Relaxed structures from a DFT study of As on Al's site at the intrinsic stacking fault on (111) in AlSb (F-43m)

They can include metastable forms, forms that only their symmetry keeps from distorting, and reference structures, such as a clean host or a free molecule. Many lattices were held, and may come from another functional. Learned potentials proposed many of the starting structures, and made any amorphous part.

A periodic cell with the fault and a point defect at one site (95 Al, 1 As and 96 Sb atoms), relaxed in r2SCAN:
192
Lattice="13.1117 -7.5701 0 0 15.1401 0 0 0 28.5801" pbc="T T T"
Sb 6.558 -3.786 2.658
Sb 10.929 -3.784 2.66
Sb 4.376 -0.001 2.66
Sb 8.744 -0.001 2.659
Sb 2.19 3.786 2.66
Sb 6.559 3.785 2.658
Sb 10.929 3.783 2.66
Sb 0.003 7.568 2.658
Sb 4.374 7.569 2.659
Sb 8.743 7.569 2.66
Sb 2.189 11.352 2.66
Sb 0.004 -0.001 2.786
Al 8.743 -5.047 3.551
Al 2.207 -1.273 3.569
Al 6.561 -1.263 3.552
Al 10.929 -1.261 3.552
Al 0.004 2.543 3.569
Al 4.375 2.523 3.551
Al 8.743 2.521 3.552
Al 2.189 6.309 3.552
Al 6.558 6.307 3.552
Al 10.913 6.298 3.569
Al 0.003 10.091 3.551
Al 4.375 10.091 3.552
Sb 8.745 -5.048 6.227
Sb 2.198 -1.268 6.241
Sb 6.56 -1.264 6.228
Sb 10.931 -1.262 6.229
Sb 0.004 2.533 6.241
Sb 4.374 2.522 6.227
Sb 8.744 2.523 6.229
Sb 2.188 6.308 6.229
Sb 6.559 6.306 6.229
Sb 10.921 6.302 6.241
Sb 0.004 10.092 6.227
Sb 4.375 10.092 6.228
Al 10.93 -6.309 7.118
Al 4.382 -2.529 7.131
Al 8.746 -2.524 7.118
Al 2.19 1.261 7.118
Al 6.559 1.26 7.118
Al 10.93 1.261 7.118
Al 4.373 5.046 7.118
Al 8.738 5.042 7.131
Al 0.004 5.054 7.131
Al 2.19 8.831 7.118
Al 6.56 8.83 7.118
Al 0.004 12.615 7.118
Sb 10.93 -6.309 9.793
Sb 4.378 -2.527 9.802
Sb 8.745 -2.525 9.793
Sb 2.189 1.261 9.793
Sb 6.559 1.26 9.793
Sb 10.93 1.261 9.793
Sb 4.374 5.045 9.793
Sb 8.74 5.043 9.803
Sb 0.003 5.051 9.803
Sb 2.189 8.831 9.793
Sb 6.56 8.83 9.793
Sb 0.003 12.615 9.793
Al 6.563 -3.788 10.695
Al 10.93 -3.786 10.691
Al 0.004 -0.001 10.69
Al 4.375 -0.001 10.691
Al 8.745 -0.001 10.69
Al 2.189 3.784 10.691
Al 6.555 3.782 10.695
Al 10.93 3.784 10.691
Al 0.003 7.574 10.695
Al 4.374 7.569 10.69
Al 8.744 7.569 10.691
Al 2.189 11.354 10.691
Sb 6.56 -3.787 13.38
Sb 10.928 -3.787 13.377
Sb 0.002 -0.001 13.377
Sb 4.373 0 13.377
Sb 8.743 -0.001 13.376
Sb 2.188 3.784 13.377
Sb 6.556 3.783 13.38
Sb 10.929 3.784 13.377
Sb 0.002 7.571 13.38
Sb 4.373 7.569 13.377
Sb 8.743 7.57 13.377
Sb 2.187 11.354 13.377
Al 10.929 -6.31 14.278
Al 4.372 -2.524 14.274
Al 8.744 -2.524 14.278
Al 2.187 1.26 14.277
Al 6.558 1.26 14.278
Al 10.927 1.261 14.278
Al 0.002 5.045 14.274
Al 4.371 5.046 14.278
Al 8.743 5.046 14.274
Al 2.188 8.831 14.278
Al 6.557 8.83 14.278
Al 0.002 12.616 14.277
Sb 10.928 -6.309 16.964
Sb 4.371 -2.523 16.959
Sb 8.743 -2.523 16.964
Sb 2.187 1.261 16.964
Sb 6.558 1.261 16.964
Sb 10.927 1.261 16.964
Sb 0.001 5.044 16.959
Sb 4.372 5.047 16.964
Sb 8.744 5.047 16.959
Sb 2.187 8.831 16.964
Sb 6.557 8.831 16.964
Sb 0.002 12.616 16.964
Al 6.555 -3.784 17.852
Al 10.928 -3.785 17.856
Al 0.002 -0.001 17.858
Al 4.373 -0.001 17.856
Al 8.743 0 17.859
Al 2.187 3.785 17.856
Al 6.56 3.786 17.852
Al 10.928 3.785 17.856
Al 0.002 7.566 17.852
Al 4.372 7.57 17.859
Al 8.743 7.569 17.856
Al 2.188 11.355 17.856
Sb 6.551 -3.783 20.525
Sb 10.927 -3.786 20.53
Sb 0.001 -0.001 20.533
Sb 4.372 0 20.53
Sb 8.742 0 20.534
Sb 2.187 3.785 20.53
Sb 6.562 3.788 20.526
Sb 10.927 3.784 20.53
Sb 0 7.563 20.526
Sb 4.371 7.569 20.534
Sb 8.741 7.57 20.53
Sb 2.186 11.353 20.53
Al 8.736 -5.043 21.412
Al 2.188 -1.263 21.42
Al 6.556 -1.262 21.423
Al 10.927 -1.263 21.423
Al 0.001 2.524 21.42
Al 4.378 2.527 21.411
Al 8.743 2.523 21.424
Al 2.186 6.307 21.423
Al 6.557 6.309 21.424
Al 10.926 6.307 21.42
Al 0.001 10.085 21.411
Al 4.371 10.093 21.423
Sb 8.735 -5.043 24.086
Sb 2.189 -1.264 24.097
Sb 6.558 -1.262 24.1
Sb 10.927 -1.262 24.1
Sb 0.001 2.526 24.097
Sb 4.379 2.527 24.085
Sb 8.742 2.522 24.1
Sb 2.187 6.308 24.1
Sb 6.556 6.308 24.1
Sb 10.925 6.306 24.097
Sb 0.001 10.084 24.086
Sb 4.371 10.092 24.1
Al 10.922 -6.305 24.965
Al 4.374 -2.525 24.992
Al 8.743 -2.525 24.992
Al 2.193 1.264 24.965
Al 6.556 1.261 24.992
Al 10.928 1.262 24.992
Al 0.001 5.048 24.992
Al 4.371 5.045 24.992
Al 8.74 5.045 24.992
Al 2.186 8.832 24.992
Al 6.558 8.831 24.992
Al 0.002 12.609 24.966
Sb 10.833 -6.254 27.626
Sb 2.282 1.315 27.626
Sb 0.003 12.506 27.626
Sb 4.375 -2.526 27.669
Sb 8.737 -2.518 27.669
Sb 6.566 1.263 27.669
Sb 10.926 1.253 27.669
Sb 0.002 5.048 27.669
Sb 8.741 5.045 27.669
Sb 4.378 5.052 27.669
Sb 2.189 8.823 27.668
Sb 6.55 8.833 27.669
Al 6.56 -3.787 28.562
Al 10.924 -3.765 28.566
As 0.002 0 28.566
Al 4.393 -0.008 28.566
Al 8.743 -0.001 28.562
Al 2.192 3.804 28.566
Al 6.556 3.783 28.562
Al 10.913 3.77 28.566
Al 0.002 7.572 28.562
Al 4.372 7.569 28.562
Al 8.723 7.563 28.566
Al 2.204 11.34 28.566
